Relaxed structures from a DFT study of Rh on Ir's site at the 1/2⟨110⟩ 60° dislocation in Ir (Fm-3m)

They can include metastable forms and reference structures, such as a clean host or a free molecule. Learned potentials proposed many of the starting structures, and made any amorphous part.

The defect in the dipole's cell (Ir629Rh), relaxed in PBEsol with the first 429 atoms held:
630
Lattice="41.2196 0 -0.6772 1.2199 26.5685 0.7014 0 0 8.1259" pbc="T T T"
Ir 34.02 0.874 -0.262
Ir 29.19 1.041 -0.292
Ir 24.336 1.26 -0.314
Ir 38.848 0.854 -0.192
Ir 35.643 3.057 -0.193
Ir 30.854 3.17 -0.224
Ir 26.027 3.374 -0.24
Ir 32.51 5.323 -0.163
Ir 27.737 5.492 -0.171
Ir 22.82 5.698 -0.175
Ir 40.429 3.069 -0.131
Ir 37.247 5.254 -0.142
Ir 34.148 7.5 -0.118
Ir 38.822 7.468 -0.115
Ir 29.502 7.641 -0.119
Ir 24.94 7.872 -0.109
Ir 20.484 8.04 -0.073
Ir 35.735 9.694 -0.085
Ir 40.367 9.702 -0.11
Ir 31.114 9.81 -0.072
Ir 26.536 10.019 -0.053
Ir 37.292 11.902 -0.063
Ir 38.824 14.131 -0.053
Ir 40.341 16.377 -0.074
Ir 41.806 18.627 -0.056
Ir 16.011 7.983 0.024
Ir 32.693 11.983 -0.032
Ir 28.119 12.183 -0.007
Ir 34.266 14.157 0.003
Ir 29.71 14.351 0.036
Ir 35.823 16.353 0.028
Ir 31.289 16.51 0.081
Ir 37.31 18.581 0.092
Ir 32.864 18.65 0.14
Ir 28.342 18.902 0.157
Ir 35.217 20.875 0.216
Ir 30.177 21.048 0.21
Ir 11.497 7.925 0.259
Ir 40.238 20.882 0.269
Ir 36.831 23.016 0.337
Ir 31.897 23.159 0.285
Ir 27.056 23.379 0.269
Ir 28.732 25.497 0.338
Ir 8.376 9.992 0.387
Ir 5.27 12.09 0.448
Ir 6.76 14.384 0.36
Ir 3.665 16.476 0.445
Ir 38.463 25.213 0.425
Ir 33.594 25.281 0.363
Ir 2.274 7.549 0.544
Ir 6.922 7.704 0.468
Ir 3.773 9.811 0.503
Ir 2.172 14.21 0.516
Ir 41.779 23.073 0.463
Ir 2.463 0.949 0.604
Ir 3.997 3.19 0.607
Ir 0.762 5.301 0.563
Ir 5.506 5.436 0.586
Ir 0.671 11.952 0.553
Ir 7.292 1.122 0.678
Ir 8.803 3.365 0.669
Ir 10.305 5.602 0.677
Ir 13.699 3.519 0.879
Ir 21.9 1.357 1.022
Ir 18.641 3.585 1.041
Ir 36.431 0.846 1.119
Ir 31.609 0.943 1.074
Ir 26.766 1.15 1.052
Ir 33.252 3.097 1.143
Ir 28.447 3.265 1.122
Ir 23.597 3.489 1.104
Ir 15.245 5.711 1.092
Ir 38.034 3.048 1.187
Ir 34.88 5.274 1.2
Ir 39.614 5.263 1.228
Ir 30.131 5.398 1.186
Ir 25.317 5.599 1.183
Ir 20.22 5.746 1.175
Ir 36.484 7.469 1.239
Ir 41.159 7.496 1.235
Ir 31.819 7.558 1.235
Ir 27.206 7.746 1.238
Ir 18.258 8.008 1.315
Ir 22.705 7.995 1.259
Ir 33.421 9.737 1.276
Ir 38.051 9.682 1.26
Ir 28.818 9.905 1.289
Ir 24.265 10.141 1.319
Ir 34.992 11.925 1.309
Ir 39.591 11.913 1.266
Ir 30.401 12.073 1.334
Ir 36.546 14.123 1.334
Ir 41.104 14.159 1.255
Ir 38.084 16.353 1.338
Ir 3.972 20.985 1.343
Ir 2.131 25.277 1.271
Ir 25.842 12.299 1.363
Ir 31.987 14.239 1.375
Ir 27.432 14.466 1.405
Ir 33.558 16.403 1.414
Ir 39.549 18.618 1.397
Ir 5.482 23.209 1.39
Ir 6.988 25.452 1.382
Ir 13.752 7.978 1.495
Ir 29.015 16.632 1.451
Ir 35.088 18.574 1.476
Ir 30.62 18.785 1.506
Ir 32.638 20.94 1.566
Ir 37.769 20.859 1.583
Ir 27.77 21.151 1.564
Ir 29.471 23.274 1.63
Ir 9.222 7.81 1.74
Ir 10.664 10.097 1.656
Ir 7.565 12.187 1.735
Ir 5.95 16.577 1.71
Ir 39.316 23.04 1.737
Ir 34.341 23.053 1.656
Ir 36.027 25.218 1.743
Ir 31.159 25.386 1.703
Ir 26.309 25.604 1.682
Ir 6.079 9.893 1.807
Ir 4.466 14.286 1.794
Ir 40.907 25.24 1.843
Ir 0.049 0.886 1.904
Ir 1.602 3.119 1.934
Ir 3.131 5.362 1.928
Ir 4.603 7.618 1.871
Ir 1.461 9.747 1.895
Ir 2.972 12.011 1.86
Ir 1.386 16.41 1.887
Ir 2.84 18.652 1.851
Ir 4.875 1.031 1.997
Ir 6.399 3.274 1.99
Ir 7.892 5.521 1.958
Ir 11.224 3.461 2.081
Ir 16.165 3.555 2.34
Ir 12.782 5.647 2.277
Ir 34.02 0.874 2.447
Ir 29.19 1.041 2.416
Ir 24.336 1.26 2.395
Ir 21.138 3.581 2.435
Ir 1.477 20.935 2.418
Ir 38.848 0.854 2.517
Ir 35.643 3.057 2.515
Ir 30.854 3.17 2.485
Ir 26.027 3.374 2.469
Ir 32.51 5.323 2.546
Ir 27.737 5.492 2.538
Ir 17.706 5.741 2.507
Ir 22.82 5.698 2.534
Ir 40.429 3.069 2.577
Ir 37.247 5.254 2.567
Ir 34.148 7.5 2.59
Ir 38.822 7.468 2.594
Ir 29.502 7.641 2.589
Ir 24.94 7.872 2.6
Ir 20.484 8.04 2.636
Ir 35.735 9.694 2.624
Ir 40.367 9.702 2.598
Ir 31.114 9.81 2.636
Ir 37.292 11.902 2.645
Ir 40.341 16.377 2.635
Ir 16.011 7.983 2.732
Ir 26.536 10.019 2.656
Ir 32.693 11.983 2.677
Ir 28.119 12.183 2.702
Ir 38.824 14.131 2.655
Ir 34.266 14.157 2.712
Ir 29.71 14.351 2.745
Ir 35.823 16.353 2.737
Ir 41.806 18.627 2.653
Ir 3.046 23.114 2.665
Ir 4.559 25.355 2.693
Ir 31.289 16.51 2.79
Ir 37.31 18.581 2.8
Ir 32.864 18.65 2.849
Ir 28.342 18.902 2.866
Ir 35.217 20.875 2.925
Ir 30.177 21.048 2.919
Ir 11.497 7.925 2.968
Ir 40.238 20.882 2.977
Ir 36.831 23.016 3.045
Ir 31.897 23.159 2.993
Ir 27.056 23.379 2.977
Ir 28.732 25.497 3.046
Ir 8.376 9.992 3.096
Ir 6.76 14.384 3.069
Ir 5.106 18.754 3.079
Ir 38.463 25.213 3.134
Ir 33.594 25.281 3.072
Ir 6.922 7.704 3.177
Ir 3.773 9.811 3.212
Ir 5.27 12.09 3.156
Ir 2.172 14.21 3.225
Ir 3.665 16.476 3.154
Ir 41.779 23.073 3.171
Ir 2.463 0.949 3.312
Ir 3.997 3.19 3.316
Ir 0.762 5.301 3.272
Ir 5.506 5.436 3.295
Ir 2.274 7.549 3.253
Ir 0.671 11.952 3.262
Ir 7.292 1.122 3.386
Ir 8.803 3.365 3.377
Ir 10.305 5.602 3.386
Ir 13.699 3.519 3.587
Ir 21.9 1.357 3.731
Ir 18.641 3.585 3.749
Ir 36.431 0.846 3.828
Ir 31.609 0.943 3.783
Ir 26.766 1.15 3.761
Ir 28.447 3.265 3.831
Ir 23.597 3.489 3.813
Ir 15.245 5.711 3.801
Ir 38.034 3.048 3.895
Ir 33.252 3.097 3.852
Ir 34.88 5.274 3.908
Ir 39.614 5.263 3.937
Ir 30.131 5.398 3.894
Ir 25.317 5.599 3.892
Ir 20.22 5.746 3.883
Ir 36.484 7.469 3.947
Ir 41.159 7.496 3.944
Ir 31.819 7.558 3.943
Ir 27.206 7.746 3.947
Ir 18.258 8.008 4.023
Ir 22.705 7.995 3.968
Ir 33.421 9.737 3.985
Ir 38.051 9.682 3.968
Ir 28.818 9.905 3.998
Ir 24.265 10.141 4.028
Ir 34.992 11.925 4.018
Ir 39.591 11.913 3.974
Ir 30.401 12.073 4.043
Ir 36.546 14.123 4.043
Ir 41.104 14.159 3.963
Ir 38.084 16.353 4.047
Ir 2.131 25.277 3.98
Ir 25.842 12.299 4.071
Ir 31.987 14.239 4.084
Ir 27.432 14.466 4.114
Ir 33.558 16.403 4.122
Ir 39.549 18.618 4.106
Ir 3.972 20.985 4.051
Ir 5.482 23.209 4.098
Ir 6.988 25.452 4.091
Ir 13.752 7.978 4.203
Ir 29.015 16.632 4.16
Ir 35.088 18.574 4.184
Ir 30.62 18.785 4.215
Ir 32.638 20.94 4.275
Ir 37.769 20.859 4.292
Ir 27.77 21.151 4.273
Ir 29.471 23.274 4.339
Ir 9.222 7.81 4.449
Ir 10.664 10.097 4.365
Ir 7.565 12.187 4.444
Ir 5.95 16.577 4.419
Ir 39.316 23.04 4.446
Ir 34.341 23.053 4.365
Ir 31.159 25.386 4.411
Ir 26.309 25.604 4.39
Ir 6.079 9.893 4.516
Ir 4.466 14.286 4.503
Ir 36.027 25.218 4.452
Ir 0.049 0.886 4.613
Ir 1.602 3.119 4.642
Ir 3.131 5.362 4.637
Ir 4.603 7.618 4.579
Ir 1.461 9.747 4.604
Ir 2.972 12.011 4.569
Ir 1.386 16.41 4.595
Ir 2.84 18.652 4.56
Ir 40.907 25.24 4.552
Ir 4.875 1.031 4.705
Ir 6.399 3.274 4.699
Ir 7.892 5.521 4.667
Ir 11.224 3.461 4.79
Ir 16.165 3.555 5.048
Ir 12.782 5.647 4.985
Ir 29.19 1.041 5.125
Ir 24.336 1.26 5.103
Ir 21.138 3.581 5.144
Ir 1.477 20.935 5.127
Ir 34.02 0.874 5.156
Ir 38.848 0.854 5.226
Ir 35.643 3.057 5.224
Ir 30.854 3.17 5.194
Ir 26.027 3.374 5.178
Ir 27.737 5.492 5.246
Ir 17.706 5.741 5.216
Ir 22.82 5.698 5.243
Ir 40.429 3.069 5.286
Ir 32.51 5.323 5.254
Ir 37.247 5.254 5.275
Ir 34.148 7.5 5.299
Ir 38.822 7.468 5.302
Ir 29.502 7.641 5.298
Ir 24.94 7.872 5.308
Ir 20.484 8.04 5.344
Ir 35.735 9.694 5.333
Ir 40.367 9.702 5.307
Ir 31.114 9.81 5.345
Ir 40.341 16.377 5.343
Ir 16.011 7.983 5.441
Ir 26.536 10.019 5.365
Ir 37.292 11.902 5.354
Ir 32.693 11.983 5.385
Ir 28.119 12.183 5.411
Ir 38.824 14.131 5.364
Ir 34.266 14.157 5.42
Ir 35.823 16.353 5.446
Ir 41.806 18.627 5.361
Ir 3.046 23.114 5.374
Ir 4.559 25.355 5.402
Ir 29.71 14.351 5.454
Ir 31.289 16.51 5.499
Ir 37.31 18.581 5.509
Ir 32.864 18.65 5.557
Ir 28.342 18.902 5.574
Ir 35.217 20.875 5.634
Ir 30.177 21.048 5.628
Ir 11.497 7.925 5.676
Ir 40.238 20.882 5.686
Ir 31.897 23.159 5.702
Ir 27.056 23.379 5.686
Ir 8.376 9.992 5.804
Ir 6.76 14.384 5.778
Ir 5.106 18.754 5.788
Ir 36.831 23.016 5.754
Ir 38.463 25.213 5.842
Ir 33.594 25.281 5.78
Ir 28.732 25.497 5.755
Ir 6.922 7.704 5.885
Ir 3.773 9.811 5.921
Ir 5.27 12.09 5.865
Ir 2.172 14.21 5.933
Ir 3.665 16.476 5.862
Ir 41.779 23.073 5.88
Ir 2.463 0.949 6.021
Ir 3.997 3.19 6.024
Ir 0.762 5.301 5.981
Ir 5.506 5.436 6.003
Ir 2.274 7.549 5.961
Ir 0.671 11.952 5.971
Ir 7.292 1.122 6.095
Ir 8.803 3.365 6.086
Ir 10.305 5.602 6.094
Ir 13.699 3.519 6.296
Ir 21.9 1.357 6.439
Ir 36.431 0.846 6.537
Ir 31.609 0.943 6.492
Ir 26.766 1.15 6.47
Ir 28.447 3.265 6.539
Ir 23.597 3.489 6.521
Ir 18.641 3.585 6.458
Ir 15.245 5.711 6.509
Ir 38.034 3.048 6.604
Ir 33.252 3.097 6.561
Ir 34.88 5.274 6.617
Ir 39.614 5.263 6.645
Ir 30.131 5.398 6.603
Ir 25.317 5.599 6.6
Ir 20.22 5.746 6.592
Ir 36.484 7.469 6.656
Ir 41.159 7.496 6.652
Ir 31.819 7.558 6.652
Ir 27.206 7.746 6.655
Ir 18.258 8.008 6.732
Ir 22.705 7.995 6.677
Ir 33.421 9.737 6.694
Ir 38.051 9.682 6.677
Ir 28.818 9.905 6.707
Ir 24.265 10.141 6.737
Ir 34.992 11.925 6.726
Ir 39.591 11.913 6.683
Ir 41.104 14.159 6.672
Ir 2.131 25.277 6.689
Ir 30.401 12.073 6.752
Ir 25.842 12.299 6.78
Ir 36.546 14.123 6.752
Ir 31.987 14.239 6.792
Ir 27.432 14.466 6.823
Ir 33.558 16.403 6.831
Ir 38.084 16.353 6.755
Ir 39.549 18.618 6.814
Ir 3.972 20.985 6.76
Ir 5.482 23.209 6.807
Ir 6.988 25.452 6.799
Ir 13.752 7.978 6.912
Ir 29.015 16.632 6.869
Ir 35.088 18.574 6.893
Ir 30.62 18.785 6.923
Ir 32.638 20.94 6.983
Ir 37.769 20.859 7.001
Ir 27.77 21.151 6.981
Ir 29.471 23.274 7.048
Ir 10.664 10.097 7.074
Ir 5.95 16.577 7.128
Ir 34.341 23.053 7.074
Ir 31.159 25.386 7.12
Ir 26.309 25.604 7.099
Ir 9.222 7.81 7.158
Ir 6.079 9.893 7.224
Ir 7.565 12.187 7.153
Ir 4.466 14.286 7.211
Ir 39.316 23.04 7.155
Ir 36.027 25.218 7.16
Ir 0.049 0.886 7.322
Ir 3.131 5.362 7.346
Ir 4.603 7.618 7.288
Ir 1.461 9.747 7.313
Ir 2.972 12.011 7.277
Ir 1.386 16.41 7.304
Ir 2.84 18.652 7.269
Ir 40.907 25.24 7.261
Ir 4.875 1.031 7.414
Ir 1.602 3.119 7.351
Ir 6.399 3.274 7.407
Ir 7.892 5.521 7.376
Ir 11.224 3.461 7.498
Ir 12.782 5.647 7.694
Ir 16.165 3.555 7.757
Ir 1.477 20.935 7.836
Ir 21.138 3.581 7.852
Ir 17.706 5.741 7.925
Ir 3.046 23.114 8.083
Ir 4.559 25.355 8.11
Ir 5.106 18.754 8.497
Ir 21.997 10.231 -0.01
Ir 23.564 12.403 0.024
Ir 17.475 10.246 0.075
Ir 19.003 12.488 0.07
Ir 25.146 14.57 0.064
Ir 15.952 14.683 0.14
Ir 20.55 14.696 0.091
Ir 26.727 16.741 0.108
Ir 22.117 16.89 0.12
Ir 12.946 10.178 0.213
Ir 14.444 12.433 0.159
Ir 11.351 14.57 0.23
Ir 23.711 19.074 0.159
Ir 25.381 21.24 0.207
Ir 9.859 12.287 0.304
Ir 23.892 25.695 0.314
Ir 12.145 1.304 0.776
Ir 17.028 1.385 0.948
Ir 19.733 10.259 1.379
Ir 21.284 12.469 1.398
Ir 22.851 14.65 1.431
Ir 15.216 10.22 1.491
Ir 16.726 12.467 1.462
Ir 13.652 14.637 1.533
Ir 18.25 14.707 1.467
Ir 24.427 16.828 1.469
Ir 15.172 16.895 1.516
Ir 19.801 16.922 1.483
Ir 12.04 19.035 1.537
Ir 26.037 19 1.514
Ir 16.707 19.132 1.507
Ir 21.38 19.122 1.513
Ir 8.789 21.141 1.481
Ir 13.538 21.285 1.506
Ir 18.269 21.35 1.535
Ir 10.291 23.387 1.456
Ir 15.082 23.52 1.516
Ir 11.82 25.629 1.455
Ir 12.154 12.372 1.58
Ir 9.054 14.484 1.645
Ir 10.546 16.768 1.584
Ir 7.398 18.868 1.627
Ir 23.006 21.306 1.554
Ir 24.652 23.468 1.614
Ir 19.866 23.557 1.579
Ir 16.652 25.743 1.565
Ir 21.483 25.749 1.647
Ir 9.719 1.218 2.072
Ir 14.583 1.353 2.225
Ir 19.468 1.397 2.348
Ir 21.997 10.23 2.698
Ir 23.564 12.403 2.733
Ir 17.475 10.246 2.783
Ir 19.005 12.485 2.778
Ir 25.146 14.57 2.773
Ir 15.953 14.683 2.848
Ir 20.55 14.696 2.8
Ir 26.727 16.74 2.817
Ir 17.486 16.921 2.848
Ir 22.117 16.89 2.829
Ir 6.395 21.055 2.808
Ir 11.167 21.22 2.849
Ir 7.888 23.301 2.781
Ir 12.688 23.463 2.838
Ir 9.407 25.544 2.772
Ir 12.946 10.178 2.922
Ir 14.444 12.432 2.867
Ir 11.351 14.57 2.939
Ir 12.857 16.84 2.897
Ir 9.711 18.96 2.923
Ir 14.371 19.093 2.873
Ir 19.045 19.142 2.864
Ir 23.714 19.074 2.867
Ir 25.381 21.24 2.915
Ir 15.905 21.333 2.871
Ir 20.638 21.344 2.899
Ir 17.474 23.554 2.905
Ir 14.233 25.7 2.857
Ir 9.859 12.287 3.013
Ir 8.244 16.68 2.993
Ir 22.257 23.529 2.954
Ir 23.892 25.695 3.022
Ir 19.07 25.762 2.97
Ir 12.146 1.303 3.484
Ir 17.028 1.386 3.657
Ir 19.733 10.26 4.088
Ir 21.284 12.47 4.107
Ir 22.851 14.65 4.139
Ir 15.216 10.22 4.199
Ir 16.726 12.467 4.17
Ir 13.653 14.638 4.242
Ir 18.25 14.706 4.174
Ir 24.427 16.828 4.178
Ir 15.17 16.889 4.221
Ir 19.798 16.925 4.191
Ir 12.038 19.035 4.244
Ir 26.036 19 4.222
Rh 16.707 19.131 4.219
Ir 21.381 19.123 4.22
Ir 8.789 21.141 4.19
Ir 13.542 21.282 4.214
Ir 18.273 21.355 4.241
Ir 10.291 23.388 4.165
Ir 15.081 23.522 4.223
Ir 11.82 25.629 4.164
Ir 12.154 12.374 4.288
Ir 10.546 16.769 4.292
Ir 7.398 18.868 4.335
Ir 23.006 21.306 4.263
Ir 24.652 23.468 4.322
Ir 19.865 23.555 4.288
Ir 16.652 25.742 4.274
Ir 9.054 14.484 4.354
Ir 21.481 25.748 4.356
Ir 9.719 1.218 4.781
Ir 14.583 1.353 4.934
Ir 19.468 1.397 5.056
Ir 21.997 10.23 5.407
Ir 23.564 12.403 5.442
Ir 17.475 10.246 5.492
Ir 19.004 12.485 5.487
Ir 25.146 14.571 5.481
Ir 20.55 14.696 5.508
Ir 26.727 16.74 5.525
Ir 22.117 16.89 5.537
Ir 6.395 21.055 5.516
Ir 7.888 23.301 5.489
Ir 12.688 23.463 5.546
Ir 9.408 25.544 5.481
Ir 12.946 10.178 5.63
Ir 14.444 12.432 5.576
Ir 11.351 14.57 5.647
Ir 15.952 14.682 5.557
Ir 12.857 16.839 5.605
Ir 17.485 16.921 5.556
Ir 9.711 18.96 5.632
Ir 14.371 19.094 5.581
Ir 19.045 19.142 5.572
Ir 23.714 19.074 5.577
Ir 11.167 21.22 5.557
Ir 25.381 21.24 5.624
Ir 15.904 21.333 5.58
Ir 20.638 21.344 5.608
Ir 17.474 23.554 5.614
Ir 14.233 25.7 5.566
Ir 9.859 12.287 5.722
Ir 8.244 16.68 5.702
Ir 22.257 23.529 5.662
Ir 23.892 25.695 5.731
Ir 19.07 25.762 5.679
Ir 12.146 1.304 6.193
Ir 17.027 1.385 6.366
Ir 19.733 10.259 6.796
Ir 21.284 12.469 6.815
Ir 22.851 14.65 6.848
Ir 15.216 10.22 6.908
Ir 16.726 12.467 6.879
Ir 18.25 14.707 6.881
Ir 24.427 16.828 6.886
Ir 15.173 16.895 6.926
Ir 19.801 16.923 6.9
Ir 26.037 19 6.931
Ir 16.707 19.132 6.932
Ir 21.38 19.122 6.927
Ir 8.789 21.142 6.899
Ir 13.538 21.285 6.923
Ir 18.269 21.35 6.945
Ir 10.291 23.388 6.873
Ir 15.081 23.52 6.93
Ir 11.821 25.629 6.872
Ir 12.154 12.372 6.997
Ir 13.652 14.637 6.951
Ir 10.546 16.768 7.001
Ir 7.398 18.869 7.044
Ir 12.04 19.035 6.951
Ir 23.007 21.306 6.972
Ir 24.652 23.467 7.031
Ir 19.866 23.557 6.997
Ir 16.652 25.743 6.982
Ir 9.054 14.484 7.062
Ir 21.483 25.749 7.065
Ir 9.72 1.217 7.489
Ir 14.582 1.353 7.642
Ir 19.468 1.397 7.765
Ir 6.396 21.055 8.225
Ir 7.888 23.301 8.198
Ir 9.407 25.544 8.19
Ir 12.858 16.839 8.314
Ir 17.486 16.922 8.265
Ir 9.714 18.96 8.341
Ir 14.371 19.094 8.29
Ir 19.044 19.142 8.281
Ir 11.166 21.22 8.266
Ir 15.905 21.332 8.288
Ir 20.637 21.344 8.316
Ir 12.688 23.464 8.255
Ir 17.475 23.553 8.322
Ir 14.235 25.697 8.275
Ir 8.244 16.68 8.411
Ir 22.257 23.529 8.371
Ir 19.069 25.762 8.387

The defect in the perfect supercell (Ir242Rh), relaxed in PBEsol with the first 42 atoms held:
243
Lattice="21.1117 0 1.3543 11.7287 19.9043 1.3543 0 0 8.1259" pbc="T T T"
Ir 7.037 6.635 1.354
Ir 8.601 8.846 1.354
Ir 7.819 4.423 2.709
Ir 9.383 6.635 2.709
Ir 6.255 8.846 2.709
Ir 10.947 8.846 2.709
Ir 25.021 8.846 2.709
Ir 17.202 11.058 2.709
Ir 21.894 11.058 2.709
Ir 18.766 13.27 2.709
Ir 20.33 15.481 2.709
Ir 7.037 6.635 4.063
Ir 8.601 8.846 4.063
Ir 19.548 11.058 4.063
Ir 24.239 11.058 4.063
Ir 21.112 13.27 4.063
Ir 7.819 4.423 5.417
Ir 9.383 6.635 5.417
Ir 6.255 8.846 5.417
Ir 10.947 8.846 5.417
Ir 25.021 8.846 5.417
Ir 17.202 11.058 5.417
Ir 21.894 11.058 5.417
Ir 18.766 13.27 5.417
Ir 20.33 15.481 5.417
Ir 7.037 6.635 6.772
Ir 8.601 8.846 6.772
Ir 19.548 11.058 6.772
Ir 24.239 11.058 6.772
Ir 21.112 13.27 6.772
Ir 7.819 4.423 8.126
Ir 9.383 6.635 8.126
Ir 6.255 8.846 8.126
Ir 10.947 8.846 8.126
Ir 25.021 8.846 8.126
Ir 17.202 11.058 8.126
Ir 21.894 11.058 8.126
Ir 18.766 13.27 8.126
Ir 20.33 15.481 8.126
Ir 19.548 11.058 9.48
Ir 24.239 11.058 9.48
Ir 21.112 13.27 9.48
Ir 0.001 0 0
Ir 2.343 0 1.353
Ir 7.037 0 1.354
Ir 11.729 0 1.355
Ir 16.42 0 1.355
Ir 3.91 2.212 1.354
Ir 8.601 2.212 1.355
Ir 13.293 2.212 1.354
Ir 17.984 2.212 1.355
Ir 5.473 4.423 1.354
Ir 10.165 4.423 1.354
Ir 14.857 4.423 1.354
Ir 11.729 6.634 1.354
Ir 16.42 6.635 1.355
Ir 13.293 8.846 1.354
Ir 10.165 11.058 1.355
Ir 14.856 11.058 1.354
Ir 11.729 13.269 1.355
Ir 13.292 15.481 1.354
Ir -0.001 0 2.709
Ir 4.688 0 2.709
Ir 9.383 0 2.709
Ir 14.077 0 2.707
Ir 18.766 0 2.713
Ir 1.563 2.211 2.709
Ir 6.255 2.211 2.709
Ir 10.947 2.211 2.709
Ir 15.639 2.211 2.709
Ir 20.327 2.208 2.706
Ir 3.127 4.423 2.709
Ir 12.511 4.423 2.709
Ir 17.203 4.421 2.707
Ir 21.893 4.423 2.709
Ir 4.691 6.635 2.709
Ir 14.075 6.635 2.709
Ir 18.766 6.635 2.709
Ir 23.457 6.634 2.709
Ir 15.638 8.846 2.708
Ir 20.33 8.846 2.709
Ir 7.819 11.058 2.709
Ir 12.511 11.058 2.709
Ir 26.585 11.058 2.708
Ir 9.383 13.269 2.709
Ir 14.074 13.27 2.709
Ir 23.458 13.27 2.709
Ir 28.149 13.269 2.709
Ir 10.946 15.483 2.707
Ir 15.638 15.481 2.709
Ir 25.021 15.481 2.709
Ir 29.713 15.481 2.709
Ir 12.51 17.693 2.709
Ir 17.202 17.693 2.709
Ir 21.894 17.693 2.709
Ir 26.586 17.693 2.709
Ir 31.277 17.692 2.709
Ir 2.343 0 4.064
Ir 7.037 0 4.063
Ir 11.732 0 4.063
Ir 16.421 0 4.063
Ir 3.91 2.212 4.063
Ir 8.601 2.211 4.063
Ir 13.293 2.212 4.063
Ir 17.984 2.211 4.063
Ir 5.473 4.423 4.063
Ir 10.165 4.423 4.063
Ir 14.856 4.423 4.063
Ir 19.548 4.422 4.063
Ir 11.729 6.635 4.063
Ir 16.421 6.632 4.063
Ir 21.111 6.634 4.063
Ir 13.293 8.846 4.063
Ir 17.984 8.846 4.063
Ir 22.675 8.846 4.063
Ir 10.165 11.058 4.063
Ir 14.856 11.058 4.063
Ir 11.728 13.273 4.063
Ir 16.42 13.27 4.063
Ir 25.803 13.269 4.063
Ir 13.293 15.481 4.063
Ir 17.984 15.481 4.063
Ir 22.676 15.481 4.063
Ir 27.367 15.482 4.063
Ir 14.856 17.693 4.063
Ir 19.548 17.693 4.063
Ir 24.239 17.692 4.063
Ir 28.933 17.696 4.06
Ir 0.001 0 5.417
Ir 4.691 0 5.417
Ir 9.383 0 5.417
Ir 14.077 0 5.419
Ir 18.766 0 5.413
Ir 1.563 2.211 5.417
Ir 6.255 2.212 5.417
Ir 10.947 2.212 5.417
Ir 15.639 2.211 5.417
Ir 20.328 2.208 5.421
Ir 3.128 4.423 5.417
Ir 12.511 4.423 5.417
Ir 17.203 4.421 5.419
Ir 21.893 4.423 5.417
Ir 4.691 6.634 5.418
Ir 14.075 6.634 5.417
Ir 18.766 6.635 5.417
Ir 23.457 6.635 5.417
Ir 15.638 8.846 5.417
Ir 20.33 8.846 5.417
Ir 7.819 11.058 5.417
Ir 12.511 11.058 5.418
Ir 26.585 11.058 5.418
Ir 9.383 13.269 5.418
Ir 14.074 13.27 5.417
Ir 23.458 13.27 5.417
Ir 28.149 13.27 5.417
Ir 10.946 15.483 5.419
Ir 15.638 15.481 5.418
Ir 25.022 15.481 5.417
Ir 29.712 15.482 5.418
Ir 12.51 17.693 5.417
Ir 17.202 17.693 5.417
Ir 21.894 17.693 5.417
Ir 26.586 17.693 5.417
Ir 31.277 17.693 5.417
Ir 2.345 0 6.772
Ir 7.037 0 6.772
Ir 11.729 0 6.771
Ir 16.42 0 6.771
Ir 3.909 2.211 6.772
Ir 8.601 2.212 6.772
Ir 13.293 2.212 6.772
Ir 17.984 2.212 6.772
Ir 5.473 4.423 6.772
Ir 10.165 4.423 6.772
Ir 14.857 4.423 6.772
Ir 19.548 4.423 6.772
Ir 11.729 6.634 6.771
Ir 16.42 6.635 6.771
Ir 21.112 6.635 6.772
Ir 13.293 8.846 6.772
Ir 17.984 8.846 6.771
Ir 22.675 8.846 6.772
Ir 10.165 11.058 6.771
Ir 14.856 11.058 6.772
Ir 11.729 13.27 6.772
Ir 16.42 13.27 6.771
Ir 25.803 13.27 6.771
Ir 13.292 15.481 6.772
Ir 17.984 15.481 6.771
Ir 22.676 15.481 6.772
Ir 27.367 15.481 6.771
Ir 14.856 17.693 6.772
Ir 19.548 17.693 6.772
Ir 24.24 17.692 6.772
Ir 28.933 17.696 6.775
Ir 4.692 0 8.126
Ir 9.383 0 8.126
Ir 14.075 0 8.126
Rh 18.766 0 8.126
Ir 1.563 2.211 8.126
Ir 6.255 2.212 8.126
Ir 10.947 2.212 8.126
Ir 15.643 2.209 8.126
Ir 20.331 2.213 8.126
Ir 3.128 4.423 8.126
Ir 12.511 4.423 8.126
Ir 17.203 4.423 8.126
Ir 21.892 4.421 8.126
Ir 4.691 6.635 8.126
Ir 14.075 6.635 8.126
Ir 18.766 6.635 8.126
Ir 23.456 6.633 8.126
Ir 15.639 8.846 8.126
Ir 20.33 8.846 8.126
Ir 7.819 11.058 8.126
Ir 12.51 11.058 8.126
Ir 26.585 11.058 8.126
Ir 9.383 13.27 8.126
Ir 14.074 13.27 8.126
Ir 23.458 13.27 8.126
Ir 28.149 13.269 8.126
Ir 10.946 15.482 8.126
Ir 15.638 15.481 8.126
Ir 25.021 15.481 8.126
Ir 29.713 15.482 8.126
Ir 12.506 17.696 8.126
Ir 17.202 17.693 8.126
Ir 21.894 17.693 8.126
Ir 26.586 17.693 8.126
Ir 31.277 17.692 8.126
Ir 19.548 4.423 9.48
Ir 21.112 6.635 9.48
Ir 17.984 8.846 9.48
Ir 22.675 8.846 9.48
Ir 16.42 13.27 9.48
Ir 25.804 13.271 9.48
Ir 17.984 15.481 9.48
Ir 22.676 15.481 9.48
Ir 27.369 15.483 9.48
Ir 14.856 17.692 9.48
Ir 19.548 17.693 9.48
Ir 24.24 17.693 9.48
Ir 28.93 17.691 9.48
